Tetragonal CsIBrF from first principles

This crystal was built from CsI2F (P4/mmm; itself a constructed crystal) by replacing 50% of the I by Br in an ordered pattern.

Method
The geometry is from HSE06 (our DFT code, 420 eV cutoff) under symmetry constraints. Values from r2SCAN (our DFT code), the machine-learned potential PET-MAD-S 1.6 and r2SCAN+rVV10 (our DFT code) follow a separate relaxation.

Computing times, on virtual CPUs of a shared AMD EPYC server
Method | k-points | One run
HSE06 (our DFT code) | 4×4×4 | 56 s on 2 CPUs
HSE06 (VASP) | 3×3×3 | not given
r2SCAN (our DFT code) | 4×4×4 | 37 s on 1 CPU
r2SCAN+rVV10 (our DFT code) | 4×4×4 | 34 s on 1 CPU
mTASK (VASP) | 4×4×4 | not given
HISS (our DFT code) | 3×3×3 | 70 s on 1 CPU
PET-MAD-S 1.6 | n/a | under 1 s on 1 CPU
One run is the wall time to compute the 8-atom cell from scratch, at fixed geometry with those k-points, plus any analysis of its bands, orbitals and charges, which differs between methods. Semilocal runs correct the energies, forces and stresses of HSE06 (VASP) and HISS (our DFT code) for a coarse k-mesh, and a single run's time leaves them out.

Spin-orbit coupling is left out of the properties listed below, though the crystal holds I. The formation energy's elemental references include the Br2 molecule and the I2 molecule.

Structure
{"space_group": "I4/mmm (No. 139)", "abc_angstrom": [6.211, 6.211, 15.361], "angles": [90, 90, 90], "sites": [["F", "2a", 0, 0, 0], ["F", "2b", 0, 0, 0.5], ["I", "4e", 0, 0, 0.1659], ["Br", "4e", 0, 0, 0.33], ["Cs", "4c", 0, 0.5, 0]]}

Cs has 4 F at 3.11 Å.

Properties
Property | HSE06 | r2SCAN | PET-MAD-S 1.6 | r2SCAN+rVV10
Band gap (eV) | 2.82 | 1.85 | n/a | 1.79
Formation energy (eV/atom) | −1.457 | −1.599 | −1.618 | −1.690
Volume per atom (Å³) | 37.04 | 35.93 | 35.87 | 34.41
Bulk modulus (GPa) | n/a | n/a | 19 | n/a
Harmonic-mean electron mass (m_e) | 0.418 | 0.395 | n/a | 0.381
Harmonic-mean hole mass (m_e) | 1.83 | n/a | n/a | n/a

In HSE06 the gap is indirect.

Stability
At 0 K, PBEsol in our DFT code finds no imaginary vibration at the zone centre. Its HSE06 energy of mixing from CsI2F and CsBr2F in the P4/mmm structure is −13 meV/atom.